Relaxed structures: Fe7Rh

One point defect at a time was put into Fe7Rh: Rh vacancy; Fe-on-Rh antisite. The perfect cell has 32 atoms. Its lattice was held, and the atoms relaxed.

A neutral Rh vacancy in Fe7Rh (Im-3m), 32-atom cell, spin-polarized, relaxed in r2SCAN:
{"group": "Fm-3m", "cell": {"a": 11.599}, "sites": [["Fe", "24d", 0, 0.25, 0.25], ["Fe", "24e", 0, 0, 0.2527], ["Fe", "32f", 0.1172, 0.1172, 0.1172], ["Fe", "32f", 0.1263, 0.1263, 0.3737], ["Rh", "4b", 0, 0, 0.5], ["Rh", "8c", 0.25, 0.25, 0.25]]}

A neutral Rh vacancy in Fe7Rh (Im-3m), 32-atom cell, spin-polarized, relaxed in PBEsol:
{"group": "Fm-3m", "cell": {"a": 11.39}, "sites": [["Fe", "24d", 0, 0.25, 0.25], ["Fe", "24e", 0, 0, 0.2511], ["Fe", "32f", 0.1191, 0.1191, 0.1191], ["Fe", "32f", 0.1258, 0.1258, 0.3742], ["Rh", "4b", 0, 0, 0.5], ["Rh", "8c", 0.25, 0.25, 0.25]]}

A neutral Fe-on-Rh antisite in Fe7Rh (Im-3m), 32-atom cell, spin-polarized, relaxed in r2SCAN:
{"group": "Fm-3m", "cell": {"a": 11.599}, "sites": [["Fe", "4a", 0, 0, 0], ["Fe", "24d", 0, 0.25, 0.25], ["Fe", "24e", 0, 0, 0.2478], ["Fe", "32f", 0.1234, 0.1234, 0.1234], ["Fe", "32f", 0.1254, 0.1254, 0.3746], ["Rh", "4b", 0, 0, 0.5], ["Rh", "8c", 0.25, 0.25, 0.25]]}

A neutral Fe-on-Rh antisite in Fe7Rh (Im-3m), 32-atom cell, spin-polarized, relaxed in PBEsol:
{"group": "Fm-3m", "cell": {"a": 11.39}, "sites": [["Fe", "4a", 0, 0, 0], ["Fe", "24d", 0, 0.25, 0.25], ["Fe", "24e", 0, 0, 0.2492], ["Fe", "32f", 0.1228, 0.1228, 0.1228], ["Fe", "32f", 0.1253, 0.1253, 0.3747], ["Rh", "4b", 0, 0, 0.5], ["Rh", "8c", 0.25, 0.25, 0.25]]}
